Relaxed structures from a DFT study of the gas-phase reaction CoCp2 + Si(NH2)4 → Co(NHSi(NH2)3)Cp + CpH; second reactant: a molecular model of an amino group, surface modeled: silicon nitride

They can include metastable forms and fragments. Learned potentials proposed many of the starting structures.

A free molecule (5 C, 1 Co, 12 H, 4 N and 1 Si atoms, quartet), relaxed in ωB97X-D3(BJ):
23
pbc="F F F"
Co -0.216 0.649 -0.099
C -1.881 2.203 -0.385
H -2.867 2.102 0.07
C -0.776 2.905 0.167
H -0.757 3.409 1.134
C 0.317 2.785 -0.732
H 1.312 3.208 -0.591
C -0.117 2.023 -1.856
H 0.48 1.779 -2.735
C -1.48 1.664 -1.641
H -2.11 1.094 -2.325
N 0.344 -0.244 1.492
H 0.516 0.045 2.441
Si 0.65 -1.77 0.871
N 2.241 -2.425 0.714
H 2.972 -1.84 0.336
H 2.598 -2.951 1.499
N -0.255 -3.029 1.593
H -1.093 -2.837 2.115
H -0.13 -4.005 1.382
N 0.131 -1.38 -0.812
H -0.71 -1.861 -1.109
H 0.83 -1.526 -1.53

A free molecule (5 C, 1 Co, 12 H, 4 N and 1 Si atoms, doublet), relaxed in ωB97X-D3(BJ):
23
pbc="F F F"
Co -0.368 -0.611 -0.083
C -1.86 -2.076 -0.535
H -2.904 -1.833 -0.734
C -1.275 -2.279 0.753
H -1.805 -2.256 1.705
C 0.115 -2.58 0.576
H 0.83 -2.791 1.371
C 0.404 -2.466 -0.8
H 1.381 -2.594 -1.266
C -0.819 -2.141 -1.487
H -0.92 -1.984 -2.561
N -0.557 0.775 1.152
H -0.886 0.73 2.1
Si 0.471 1.86 0.418
N -0.128 3.451 0.249
H -1.115 3.642 0.294
H 0.413 4.224 -0.101
N 2.132 2.076 0.837
H 2.684 1.257 1.049
H 2.355 2.818 1.484
N 0.514 0.877 -1.094
H -0.09 1.206 -1.837
H 1.428 0.693 -1.489

The products' complex (10 C, 1 Co, 18 H, 4 N and 1 Si atoms, doublet), relaxed in ωB97X-D3(BJ):
34
pbc="F F F"
Co -1.499 0.098 -0.447
C -2.975 1.402 0.207
H -3.35 1.415 1.23
C -1.901 2.196 -0.3
H -1.292 2.894 0.273
C -1.712 1.83 -1.653
H -0.941 2.216 -2.321
C -2.725 0.874 -2.015
H -2.847 0.415 -2.996
C -3.516 0.629 -0.872
H -4.348 -0.071 -0.802
C 2.673 0.659 1.969
H 2.769 0.307 2.998
C 3.584 0.514 0.982
H 4.557 0.023 1.065
C 3.06 1.133 -0.249
H 3.593 1.168 -1.203
C 1.836 1.648 0.004
H 1.19 2.173 -0.701
C 1.468 1.38 1.436
H 1.254 2.309 1.994
N 0.034 -0.929 -1.222
H 0.879 -0.367 -1.246
H -0.116 -1.327 -2.14
Si -0.09 -2.079 0.158
N -1.145 -1.066 0.966
H 0.553 0.757 1.503
H -1.665 -1.21 1.813
N 1.51 -2.425 0.68
H 2.12 -1.658 0.93
H 1.653 -3.208 1.3
N -0.725 -3.599 -0.297
H -0.171 -4.346 -0.68
H -1.716 -3.756 -0.366
